Relaxed structures from a DFT study of C2 adsorbed on Al-terminated Al3Ta(110)

They can include metastable forms and reference structures, such as a clean host or a free molecule. Learned potentials proposed many of the starting structures, and made any amorphous part.

A slab (Al66C2Ta18), relaxed in rev-vdW-DF2 with the first 48 atoms held:
86
Lattice="10.8783 0 0 -2.7196 12.8247 0 0 0 22.5" pbc="T T F"
Al 1.36 2.138 6
Al 4.079 2.138 6
Al 6.799 2.138 6
Al 9.518 2.138 6
Al -1.36 6.412 6
Al 1.36 6.412 6
Al 4.079 6.412 6
Al 6.799 6.412 6
Al -1.36 10.687 6
Al 1.36 10.687 6
Al 4.079 10.687 6
Al 6.799 10.687 6
Al 0 0 7.36
Ta 2.72 0 7.36
Al 5.439 0 7.36
Ta 8.159 0 7.36
Ta 0 4.275 7.36
Al 2.72 4.275 7.36
Ta 5.439 4.275 7.36
Al 8.159 4.275 7.36
Al 0 8.55 7.36
Ta 2.72 8.55 7.36
Al 5.439 8.55 7.36
Ta 8.159 8.55 7.36
Al 1.36 2.138 8.72
Al 4.079 2.138 8.72
Al 6.799 2.138 8.72
Al 9.518 2.138 8.72
Al -1.36 6.412 8.72
Al 1.36 6.412 8.72
Al 4.079 6.412 8.72
Al 6.799 6.412 8.72
Al -1.36 10.687 8.72
Al 1.36 10.687 8.72
Al 4.079 10.687 8.72
Al 6.799 10.687 8.72
Ta 0 0 10.079
Al 2.72 0 10.079
Ta 5.439 0 10.079
Al 8.159 0 10.079
Al 0 4.275 10.079
Ta 2.72 4.275 10.079
Al 5.439 4.275 10.079
Ta 8.159 4.275 10.079
Ta 0 8.55 10.079
Al 2.72 8.55 10.079
Ta 5.439 8.55 10.079
Al 8.159 8.55 10.079
Al 1.362 2.133 11.409
Al 4.083 2.139 11.448
Al 6.794 2.139 11.445
Al 9.515 2.133 11.409
Al 1.363 6.417 11.409
Al 4.084 6.411 11.445
Al 6.795 6.41 11.448
Al 9.516 6.417 11.409
Al -1.36 10.687 11.426
Al 1.361 10.696 11.424
Al 4.079 10.687 11.424
Al 6.798 10.678 11.424
Ta 5.439 4.275 12.684
Ta 2.717 0.017 12.81
Ta 8.16 0.005 12.812
Ta 0 4.275 12.752
Ta 2.717 8.545 12.812
Ta 8.161 8.533 12.81
Al 2.689 4.276 12.884
Al 8.189 4.274 12.884
Al 0 8.56 13.02
Al 8.158 12.815 13.02
Al 5.439 0.099 13.07
Al 5.439 8.451 13.07
Al 1.35 2.157 14.052
Al 9.526 2.155 14.052
Al -1.351 6.393 14.052
Al 1.352 6.395 14.052
Al -1.36 10.687 14.066
Al 1.369 10.695 14.064
Al 4.079 10.687 14.062
Al 6.789 10.679 14.064
Al 4.046 2.26 14.19
Al 6.829 2.259 14.188
Al 4.049 6.29 14.187
Al 6.831 6.29 14.19
C 5.433 3.582 14.917
C 5.444 4.967 14.917

A slab (Al66C2Ta18), relaxed in rev-vdW-DF2 with the first 48 atoms held:
86
Lattice="10.8783 0 0 -2.7196 12.8247 0 0 0 22.5" pbc="T T F"
Al 1.36 2.138 6
Al 4.079 2.138 6
Al 6.799 2.138 6
Al 9.518 2.138 6
Al -1.36 6.412 6
Al 1.36 6.412 6
Al 4.079 6.412 6
Al 6.799 6.412 6
Al -1.36 10.687 6
Al 1.36 10.687 6
Al 4.079 10.687 6
Al 6.799 10.687 6
Al 0 0 7.36
Ta 2.72 0 7.36
Al 5.439 0 7.36
Ta 8.159 0 7.36
Ta 0 4.275 7.36
Al 2.72 4.275 7.36
Ta 5.439 4.275 7.36
Al 8.159 4.275 7.36
Al 0 8.55 7.36
Ta 2.72 8.55 7.36
Al 5.439 8.55 7.36
Ta 8.159 8.55 7.36
Al 1.36 2.138 8.72
Al 4.079 2.138 8.72
Al 6.799 2.138 8.72
Al 9.518 2.138 8.72
Al -1.36 6.412 8.72
Al 1.36 6.412 8.72
Al 4.079 6.412 8.72
Al 6.799 6.412 8.72
Al -1.36 10.687 8.72
Al 1.36 10.687 8.72
Al 4.079 10.687 8.72
Al 6.799 10.687 8.72
Ta 0 0 10.079
Al 2.72 0 10.079
Ta 5.439 0 10.079
Al 8.159 0 10.079
Al 0 4.275 10.079
Ta 2.72 4.275 10.079
Al 5.439 4.275 10.079
Ta 8.159 4.275 10.079
Ta 0 8.55 10.079
Al 2.72 8.55 10.079
Ta 5.439 8.55 10.079
Al 8.159 8.55 10.079
Al 1.367 2.133 11.409
Al 9.511 2.134 11.41
Al -1.359 6.412 11.411
Al 1.36 6.413 11.413
Al 4.077 6.42 11.407
Al 6.803 6.42 11.407
Al -1.36 10.68 11.408
Al 1.357 10.68 11.406
Al 4.082 10.683 11.407
Al 6.802 10.682 11.407
Al 4.091 2.144 11.48
Al 6.788 2.144 11.476
Ta 0.004 4.29 12.777
Ta 5.442 4.311 12.831
Ta 2.721 8.561 12.795
Ta 8.161 8.552 12.785
Ta -0.002 12.805 12.769
Ta 5.445 12.807 12.769
Al 2.721 12.788 12.918
Al 2.711 4.252 13.014
Al 8.174 4.252 13.013
Al 0 8.548 13.004
Al 5.443 8.566 13
Al -2.717 12.82 12.992
Al 1.32 2.138 14.049
Al 9.566 2.138 14.05
Al -1.354 6.417 14.049
Al 4.072 6.443 14.043
Al 6.813 6.441 14.042
Al -1.357 10.687 14.043
Al 6.804 10.689 14.044
Al 1.359 6.419 14.05
Al 1.353 10.687 14.054
Al 4.087 10.689 14.054
Al 3.925 1.934 14.231
Al 6.957 1.936 14.223
C 5.442 3.341 14.717
C 5.443 2.352 15.563

A slab (Al66C2Ta18), relaxed in rev-vdW-DF2 with the first 48 atoms held:
86
Lattice="10.8783 0 0 -2.7196 12.8247 0 0 0 22.5" pbc="T T F"
Al 1.36 2.138 6
Al 4.079 2.138 6
Al 6.799 2.138 6
Al 9.518 2.138 6
Al -1.36 6.412 6
Al 1.36 6.412 6
Al 4.079 6.412 6
Al 6.799 6.412 6
Al -1.36 10.687 6
Al 1.36 10.687 6
Al 4.079 10.687 6
Al 6.799 10.687 6
Al 0 0 7.36
Ta 2.72 0 7.36
Al 5.439 0 7.36
Ta 8.159 0 7.36
Ta 0 4.275 7.36
Al 2.72 4.275 7.36
Ta 5.439 4.275 7.36
Al 8.159 4.275 7.36
Al 0 8.55 7.36
Ta 2.72 8.55 7.36
Al 5.439 8.55 7.36
Ta 8.159 8.55 7.36
Al 1.36 2.138 8.72
Al 4.079 2.138 8.72
Al 6.799 2.138 8.72
Al 9.518 2.138 8.72
Al -1.36 6.412 8.72
Al 1.36 6.412 8.72
Al 4.079 6.412 8.72
Al 6.799 6.412 8.72
Al -1.36 10.687 8.72
Al 1.36 10.687 8.72
Al 4.079 10.687 8.72
Al 6.799 10.687 8.72
Ta 0 0 10.079
Al 2.72 0 10.079
Ta 5.439 0 10.079
Al 8.159 0 10.079
Al 0 4.275 10.079
Ta 2.72 4.275 10.079
Al 5.439 4.275 10.079
Ta 8.159 4.275 10.079
Ta 0 8.55 10.079
Al 2.72 8.55 10.079
Ta 5.439 8.55 10.079
Al 8.159 8.55 10.079
Al 1.361 2.143 11.4
Al 4.072 2.134 11.406
Al 6.786 2.142 11.401
Al 9.514 2.133 11.395
Al 1.353 6.407 11.412
Al 4.072 6.399 11.39
Al 9.507 6.424 11.43
Al -1.372 10.672 11.43
Al 1.351 10.692 11.412
Al 4.072 10.703 11.39
Al 6.8 6.406 11.483
Al 6.8 10.696 11.482
Ta 2.724 0.019 12.771
Ta 8.125 0.011 12.787
Ta 0.006 4.249 12.771
Ta 5.406 4.272 12.787
Ta 2.682 8.55 12.794
Ta 8.159 8.548 12.788
Al 0.021 0.054 12.92
Al 8.18 4.216 12.923
Al 5.345 8.554 12.923
Al 5.413 0.026 12.983
Al 2.695 4.253 12.981
Al -0.036 8.548 13.051
Al 1.357 2.131 14.049
Al 9.509 2.131 14.046
Al 1.317 6.394 14.048
Al 4.021 6.378 14.015
Al 1.317 10.704 14.048
Al 4.018 10.726 14.014
Al 4.074 2.149 14.053
Al 6.786 2.136 14.052
Al 9.507 6.346 14.074
Al -1.375 10.75 14.073
Al 6.827 6.03 14.331
Al 6.821 11.081 14.342
C 6.651 7.902 14.542
C 6.656 9.205 14.539
